Relaxed crystal structures

VSi2O6 (P-1), relaxed in r2SCAN+U:
{"group": "P-1", "cell": {"a": 5.264, "b": 5.26, "c": 9.506, "alpha": 87.4, "beta": 95.65, "gamma": 58.94}, "sites": [["V", "2i", 0.6451, 0.6874, 0.0136], ["Si", "2i", 0.7398, 0.2547, 0.2916], ["Si", "2i", 0.0816, 0.5673, 0.2916], ["O", "2i", 0.6544, 0.3457, 0.1174], ["O", "2i", 0.042, 0.571, 0.1182], ["O", "2i", 0.4225, 0.956, 0.1094], ["O", "2i", 0.4314, 0.3683, 0.3557], ["O", "2i", 0.9031, 0.4228, 0.354], ["O", "2i", 0.9526, 0.9012, 0.3329]]}

V2Si4O13 (C2), relaxed in r2SCAN+U:
{"group": "C2", "cell": {"a": 9.22, "b": 5.319, "c": 10.937, "beta": 98.32}, "sites": [["V", "4c", 0.1664, 0, 0.9999], ["Si", "4c", 0.112, 0.0014, 0.6826], ["Si", "4c", 0.2209, 0.0014, 0.3172], ["O", "2a", 0, 0.838, 0], ["O", "4c", 0.0628, 0.0028, 0.3662], ["O", "4c", 0.137, 0.0012, 0.8327], ["O", "4c", 0.1699, 0.3315, 1], ["O", "4c", 0.1868, 0.7508, 0.6348], ["O", "4c", 0.1881, 0.2508, 0.6348], ["O", "4c", 0.1944, 0.0013, 0.1672]]}

V2Si4O13 (C2), relaxed in r2SCAN+U:
{"group": "C2", "cell": {"a": 9.095, "b": 5.271, "c": 12.731, "beta": 100.79}, "sites": [["V", "4c", 0.1081, 0.097, 0.1275], ["Si", "4c", 0.0387, 0.2979, 0.3405], ["Si", "4c", 0.2024, 0.8068, 0.3401], ["O", "2a", 0, 0.033, 0], ["O", "4c", 0.254, 0.2504, 0.1169], ["O", "4c", 0.0101, 0.2734, 0.2103], ["O", "4c", 0.1605, 0.829, 0.2098], ["O", "4c", 0.1262, 0.0448, 0.3902], ["O", "4c", 0.1396, 0.5441, 0.3783], ["O", "4c", 0.8812, 0.3204, 0.3799]]}

V2Si4O13 (C2), relaxed in r2SCAN+U:
{"group": "C2", "cell": {"a": 9.145, "b": 5.243, "c": 11.681, "beta": 90.47}, "sites": [["V", "4c", 0.1597, 0, 0.0852], ["Si", "4c", 0.0801, 0.24, 0.329], ["Si", "4c", 0.2438, 0.7545, 0.3284], ["O", "2a", 0, 0.9764, 0], ["O", "4c", 0.0863, 0.2076, 0.1903], ["O", "4c", 0.0875, 0.2551, 0.6304], ["O", "4c", 0.1597, 0.9942, 0.3854], ["O", "4c", 0.166, 0.4939, 0.3675], ["O", "4c", 0.2179, 0.6752, 0.9749], ["O", "4c", 0.2335, 0.7843, 0.1899]]}

V2Si4O13 (C2), relaxed in r2SCANh:
{"group": "C2", "cell": {"a": 9.131, "b": 5.236, "c": 11.674, "beta": 90.73}, "sites": [["V", "4c", 0.1583, 0, 0.086], ["Si", "4c", 0.0795, 0.2393, 0.3286], ["Si", "4c", 0.2432, 0.7537, 0.328], ["O", "2a", 0, 0.97, 0], ["O", "4c", 0.0851, 0.2068, 0.1901], ["O", "4c", 0.0879, 0.2525, 0.6311], ["O", "4c", 0.1602, 0.9942, 0.3846], ["O", "4c", 0.1647, 0.494, 0.3668], ["O", "4c", 0.2205, 0.6732, 0.9739], ["O", "4c", 0.2321, 0.7837, 0.1897]]}

Ge4V2O13 (C2), relaxed in r2SCAN+U:
{"group": "C2", "cell": {"a": 9.417, "b": 5.347, "c": 11.821, "beta": 90.28}, "sites": [["V", "4c", 0.1515, 0, 0.0852], ["Ge", "4c", 0.0745, 0.2382, 0.3329], ["Ge", "4c", 0.2415, 0.7547, 0.3325], ["O", "2a", 0, 0.94, 0], ["O", "4c", 0.0673, 0.1962, 0.1861], ["O", "4c", 0.0897, 0.3392, 0.6184], ["O", "4c", 0.1186, 0.9534, 0.3963], ["O", "4c", 0.209, 0.4463, 0.3703], ["O", "4c", 0.236, 0.6856, 0.9729], ["O", "4c", 0.2289, 0.7893, 0.1858]]}

V2Si4O13 (C2), relaxed in r2SCAN+U:
{"group": "C2", "cell": {"a": 9.28, "b": 5.172, "c": 12.677, "beta": 75.28}, "sites": [["V", "4c", 0.398, 0, 0.3784], ["Si", "4c", 0.151, 0.0703, 0.0409], ["Si", "4c", 0.0931, 0.01, 0.2903], ["O", "2a", 0, 1.0498, 0], ["O", "4c", 0.2445, 0.8038, 0.0191], ["O", "4c", 0.1043, 0.1264, 0.1705], ["O", "4c", 0.258, 0.9784, 0.3085], ["O", "4c", 0.4916, 0.7018, 0.3799], ["O", "4c", 0.5217, 0.2229, 0.2988], ["O", "4c", 0.3367, 0.1058, 0.4983]]}
